Relaxed surfaces of MgS (F-43m)

Miller indices refer to the conventional cell with roughly a = 5.7 Å. A slab's termination, or an adsorbate's site, needn't be the most stable one. Unless it was free, the lattice is the bulk crystal's, which may come from another functional.

A (100) slab (10 Mg and 10 S atoms), relaxed in r2SCAN+rVV10:
20
Lattice="5.6468 0 0 0 5.6468 0 0 0 28.4371" pbc="T T F"
Mg 0 0 8.082
S 1.563 1.563 8.556
S 4.084 4.083 8.556
Mg 2.823 0 9.98
Mg 0 2.823 9.982
S 4.253 1.391 11.394
S 1.393 4.256 11.394
Mg 0 0 12.832
Mg 2.823 2.823 12.779
S 1.412 1.431 14.219
S 4.235 4.215 14.219
Mg 2.823 0 15.605
Mg 0 2.823 15.658
S 4.217 1.391 17.043
S 1.43 4.256 17.043
Mg 0 0 18.457
Mg 2.823 2.823 18.455
S 1.261 1.563 19.881
S 4.386 4.083 19.881
Mg 2.823 0 20.355

A (100) slab (10 Mg and 10 S atoms), relaxed in r2SCAN+rVV10:
20
Lattice="5.6468 0 0 0 5.6468 0 0 0 28.4371" pbc="T T F"
S 1.412 4.235 7.004
Mg 2.562 3.087 8.587
Mg 0.262 5.383 8.587
S 1.412 1.412 9.971
S 4.235 4.235 9.975
Mg 2.837 0.017 11.394
Mg 5.633 2.807 11.394
S 4.235 1.412 12.822
S 1.412 4.235 12.791
Mg 2.823 2.837 14.219
Mg 0 5.633 14.219
S 1.412 1.412 15.615
S 4.235 4.235 15.646
Mg 2.81 0.017 17.043
Mg 0.014 2.807 17.043
S 4.235 1.412 18.466
S 1.412 4.235 18.462
Mg 3.085 3.087 19.851
Mg 5.385 5.383 19.851
S 4.235 4.235 21.433

A (100) slab with S4 beyond the crystal's formula (8 Mg and 12 S atoms), relaxed in r2SCAN+rVV10:
20
Lattice="5.6468 0 0 0 5.6468 0 0 0 31.2605" pbc="T T F"
S 2.82 2.964 8.954
S 1.555 1.686 10.021
S 4.1 4.225 10.021
Mg 2.832 0.136 11.388
Mg 0.002 2.953 11.396
S 4.261 1.518 12.81
S 1.379 4.411 12.796
Mg 2.818 2.967 14.176
Mg 0 0.138 14.257
S 1.409 1.582 15.63
S 4.232 4.347 15.63
Mg 2.823 0.144 17.003
Mg 5.641 2.962 17.084
S 4.202 1.518 18.465
S 1.438 4.411 18.45
Mg 0.008 0.147 19.873
Mg 2.825 2.976 19.865
S 1.277 1.704 21.239
S 4.379 4.243 21.239
S 5.643 2.966 22.306

A (100) slab with Mg2 beyond the crystal's formula (10 Mg and 8 S atoms), relaxed in r2SCAN+rVV10:
18
Lattice="5.6468 0 0 0 5.6468 0 0 0 25.6137" pbc="T T F"
Mg 2.4 3.25 7.228
Mg 0.424 5.22 7.228
S 1.412 1.412 8.547
S 4.235 4.235 8.553
Mg 2.842 0.023 9.978
Mg 5.628 2.801 9.978
S 4.235 1.412 11.414
S 1.412 4.235 11.373
Mg 2.823 2.841 12.807
Mg 0 5.629 12.807
S 1.412 1.412 14.2
S 4.235 4.235 14.24
Mg 2.805 0.023 15.636
Mg 0.018 2.801 15.636
S 4.235 1.412 17.067
S 1.412 4.235 17.061
Mg 3.247 3.25 18.386
Mg 5.223 5.22 18.386

A (100) slab with Mg2 beyond the crystal's formula (10 Mg and 8 S atoms), relaxed in r2SCAN+rVV10:
18
Lattice="5.6468 0 0 0 5.6468 0 0 0 28.4371" pbc="T T F"
Mg 0.298 0.252 8.387
S 4.265 4.227 8.504
Mg 5.63 2.833 9.956
Mg 2.873 5.589 9.961
S 4.233 1.388 11.389
S 1.427 4.19 11.391
Mg 2.823 2.781 12.816
Mg 0.001 5.606 12.793
S 1.412 1.362 14.219
S 4.235 4.203 14.219
Mg 0 2.781 15.621
Mg 2.823 5.606 15.644
S 4.237 1.388 17.048
S 1.396 4.19 17.047
Mg 2.84 2.833 18.481
Mg 5.598 5.589 18.476
S 4.205 4.227 19.933
Mg 2.526 0.252 20.05
